Relaxed surfaces of Hg2SO4 (P2/c)

Miller indices refer to the conventional cell with roughly a = 6.3 Å, b = 4.4 Å, c = 8.4 Å, beta = 91.7°. A slab's termination, or an adsorbate's site, needn't be the most stable one. Unless it was free, the lattice is the bulk crystal's, which may come from another functional.

A (102) slab (16 Hg, 32 O and 8 S atoms), relaxed in r2SCAN+rVV10:
56
Lattice="4.4526 0 0 0 15.4206 0 0 0 26.338" pbc="T T F"
O 3.287 7.036 7.117
O 1.166 14.747 7.117
O 1.687 5.238 7.395
O 2.766 12.948 7.395
Hg 0.368 1.166 7.896
Hg 4.085 8.876 7.896
S 2.461 6.236 8.099
S 1.991 13.947 8.099
Hg 4.208 3.558 8.541
Hg 0.244 11.268 8.541
O 1.686 7.189 8.917
O 2.767 14.9 8.917
O 3.44 5.538 9.04
O 1.012 13.249 9.04
O 1.046 4.536 10.501
O 3.406 12.246 10.501
O 2.713 2.81 10.722
O 1.739 10.52 10.722
Hg 0.251 6.524 11.014
Hg 4.201 14.235 11.014
S 1.949 3.807 11.469
S 2.504 11.517 11.469
Hg 0.313 1.087 11.972
Hg 4.14 8.797 11.972
O 2.747 4.79 12.201
O 1.705 12.5 12.201
O 1.048 3.1 12.459
O 3.404 10.811 12.459
O 3.404 2.129 13.879
O 1.048 9.839 13.879
O 1.705 0.439 14.137
O 2.747 8.149 14.137
Hg 4.14 4.142 14.366
Hg 0.313 11.852 14.366
S 2.504 1.422 14.869
S 1.949 9.133 14.869
Hg 0.251 6.415 15.324
Hg 4.201 14.125 15.324
O 1.739 2.419 15.616
O 2.713 10.129 15.616
O 3.406 0.693 15.837
O 1.046 8.403 15.837
O 3.44 7.401 17.298
O 1.012 15.111 17.298
O 1.686 5.75 17.421
O 2.767 13.46 17.421
Hg 0.244 1.671 17.797
Hg 4.208 9.381 17.797
S 2.461 6.703 18.239
S 1.991 14.413 18.239
Hg 4.085 4.063 18.442
Hg 0.368 11.773 18.442
O 1.687 7.701 18.943
O 2.766 15.412 18.943
O 3.287 5.903 19.221
O 1.166 13.613 19.221

A (012) slab (16 Hg, 32 O and 8 S atoms), relaxed in r2SCAN+rVV10:
56
Lattice="6.2515 0 0 -0.3957 12.2768 0 0 0 26.7336" pbc="T T F"
O 2.732 11.959 7.423
O 4.071 6.739 8.41
O 1.607 6.519 8.51
O 3.087 1.857 8.592
S 3.204 0.326 8.703
O 3.055 4.595 8.706
Hg 1.13 2.743 8.948
Hg 4.962 3.508 9.005
S 2.878 6.061 9.001
Hg 5.031 8.579 9.008
Hg 0.461 10.462 9.21
O 4.43 0.05 9.453
O 1.56 12.263 9.534
O 2.79 9.334 10.052
O 2.968 6.253 10.499
O 1.795 3.363 11.436
Hg 1.02 6.267 11.528
S 2.802 9.403 11.527
O 4.256 3.479 11.556
O 3.089 1.371 11.834
Hg 5.019 0.237 11.925
S 3.022 2.854 12.048
O 2.76 10.864 11.96
O 1.604 8.752 12.089
O 4.064 8.84 12.055
Hg 4.853 6.081 12.223
Hg 0.814 11.89 12.255
O 2.898 5.953 13.191
O 2.958 3.094 13.542
Hg 1.003 2.966 14.51
Hg 4.646 9.434 14.479
O 4.252 0.295 14.645
O 1.792 0.207 14.679
S 2.834 6.193 14.686
Hg 0.837 8.81 14.808
O 2.7 10.46 14.774
O 2.766 7.676 14.899
Hg 4.836 2.78 15.205
O 1.6 5.568 15.177
S 2.658 11.921 15.207
O 4.061 5.684 15.298
O 2.888 2.794 16.234
O 2.671 11.99 16.682
O 3.9 9.061 17.2
O 1.426 8.997 17.281
Hg 4.999 10.862 17.523
Hg 0.825 0.468 17.725
S 2.978 2.986 17.733
Hg 0.894 5.539 17.729
Hg 4.726 6.304 17.786
O 2.801 4.453 18.027
S 2.651 8.721 18.03
O 2.769 7.19 18.142
O 4.249 2.528 18.224
O 1.785 2.308 18.324
O 2.728 9.364 19.31

A (010) slab (12 Hg, 24 O and 6 S atoms), relaxed in r2SCAN+rVV10:
42
Lattice="6.2515 0 0 -0.3957 8.4509 0 0 0 28.443" pbc="T T F"
O 1.779 2.001 7.212
O 4.275 2.224 7.212
S 3.027 2.113 7.912
O 3.125 0.889 8.87
O 2.929 3.336 8.87
Hg 5.091 0.417 9.535
Hg 0.963 3.808 9.535
Hg 4.812 4.338 10.128
Hg 0.846 8.338 10.128
O 2.896 5.129 10.851
O 2.762 7.547 10.851
O 1.79 2.036 11.543
O 4.263 2.19 11.543
S 2.829 6.338 11.755
S 3.027 2.113 12.321
O 1.599 6.251 12.543
O 4.059 6.425 12.543
O 3.091 0.895 13.209
O 2.963 3.33 13.209
Hg 5.045 0.221 13.938
Hg 1.009 4.004 13.938
Hg 4.847 4.447 14.505
Hg 0.811 8.23 14.505
O 2.893 5.121 15.234
O 2.765 7.556 15.234
O 1.797 2.026 15.9
O 4.257 2.2 15.9
S 2.829 6.338 16.122
S 3.027 2.113 16.688
O 1.592 6.261 16.9
O 4.066 6.415 16.9
O 3.093 0.904 17.592
O 2.96 3.322 17.592
Hg 5.01 0.113 18.315
Hg 1.043 4.113 18.315
Hg 4.893 4.643 18.908
Hg 0.765 8.034 18.908
O 2.927 5.115 19.573
O 2.731 7.561 19.573
S 2.829 6.338 20.531
O 1.581 6.227 21.231
O 4.077 6.45 21.231

A (110) slab (12 Hg, 24 O and 6 S atoms), relaxed in r2SCAN+rVV10 with the first 14 atoms held:
42
Lattice="7.675 0 0 -0.3223 8.454 0 0 0 23.5859" pbc="T T F"
O 3.034 2.043 10.695
O 4.363 5.16 10.836
O 4.219 7.574 10.799
Hg 6.869 0.273 10.86
Hg 6.362 4.487 11.345
O 2.324 6.249 11.465
S 3.77 6.347 11.548
S 3.582 2.107 12.038
O 5.028 2.205 12.121
Hg 0.99 3.967 12.241
O 2.99 3.294 12.75
Hg 0.484 8.181 12.725
O 3.134 0.88 12.787
O 4.319 6.411 12.891
O 5.233 2.103 7.117
O 6.653 7.634 7.207
O 6.841 5.198 7.269
O 4.789 6.296 7.943
Hg 0.879 8.372 7.932
Hg 1.06 4.511 8.05
S 6.246 6.395 7.968
O 7.448 2.225 8.241
S 5.977 2.183 8.34
Hg 3.478 4.105 8.735
Hg 3.193 8.448 8.972
O 5.642 0.94 9.187
O 5.533 3.377 9.158
O 6.821 6.468 9.334
O 0.532 1.987 14.252
O 1.819 5.077 14.428
O 1.71 7.514 14.399
Hg 4.16 0.006 14.614
Hg 3.875 4.349 14.851
S 1.375 6.271 15.246
O -0.095 6.229 15.345
Hg 6.293 3.943 15.536
S 1.107 2.059 15.618
O 2.564 2.159 15.642
Hg 6.474 0.082 15.654
O 0.511 3.256 16.316
O 0.699 0.82 16.379
O 2.12 6.351 16.469

A (102) slab (24 Hg, 48 O and 12 S atoms), relaxed in r2SCAN+rVV10 with the first 28 atoms held:
84
Lattice="4.4526 0 0 0 15.4206 0 0 0 33.19" pbc="T T F"
O 3.424 2.109 13.922
O 1.028 9.819 13.922
O 1.754 0.405 14.127
O 2.699 8.115 14.127
Hg 4.155 4.088 14.43
Hg 0.297 11.798 14.43
S 2.527 1.374 14.882
S 1.925 9.084 14.882
Hg 0.297 6.37 15.334
Hg 4.155 14.081 15.334
O 1.754 2.343 15.637
O 2.699 10.053 15.637
O 3.424 0.639 15.842
O 1.028 8.35 15.842
O 3.424 7.338 17.348
O 1.028 15.048 17.348
O 1.754 5.634 17.553
O 2.699 13.344 17.553
Hg 0.297 1.607 17.856
Hg 4.155 9.317 17.856
S 2.527 6.603 18.308
S 1.925 14.313 18.308
Hg 4.155 3.889 18.76
Hg 0.297 11.599 18.76
O 1.754 7.572 19.063
O 2.699 15.282 19.063
O 3.424 5.868 19.268
O 1.028 13.579 19.268
O 3.291 7.02 7.157
O 1.161 14.73 7.157
O 1.693 5.22 7.437
O 2.759 12.93 7.437
Hg 0.366 1.149 7.937
Hg 4.087 8.859 7.937
S 2.468 6.22 8.14
S 1.985 13.93 8.14
Hg 4.219 3.544 8.58
Hg 0.234 11.254 8.58
O 1.692 7.172 8.958
O 2.76 14.883 8.958
O 3.448 5.523 9.08
O 1.004 13.233 9.08
O 1.059 4.522 10.545
O 3.394 12.232 10.545
O 2.732 2.802 10.76
O 1.721 10.512 10.76
Hg 0.26 6.507 11.057
Hg 4.193 14.217 11.057
S 1.964 3.792 11.512
S 2.489 11.503 11.512
Hg 0.321 1.075 11.988
Hg 4.131 8.786 11.988
O 2.759 4.774 12.248
O 1.694 12.485 12.248
O 1.065 3.077 12.498
O 3.387 10.788 12.498
O 1.065 4.9 20.692
O 3.387 12.61 20.692
O 2.759 3.203 20.942
O 1.694 10.913 20.942
Hg 0.321 6.902 21.202
Hg 4.131 14.612 21.202
S 1.964 4.185 21.678
S 2.489 11.895 21.678
Hg 0.26 1.47 22.133
Hg 4.193 9.18 22.133
O 2.732 5.175 22.43
O 1.721 12.886 22.43
O 1.059 3.455 22.645
O 3.394 11.165 22.645
O 3.448 2.454 24.11
O 1.004 10.164 24.11
O 1.692 0.805 24.232
O 2.76 8.515 24.232
Hg 4.219 4.433 24.61
Hg 0.234 12.143 24.61
S 2.468 1.757 25.05
S 1.985 9.468 25.05
Hg 0.366 6.828 25.253
Hg 4.087 14.539 25.253
O 1.693 2.757 25.753
O 2.759 10.467 25.753
O 3.291 0.957 26.033
O 1.161 8.668 26.033
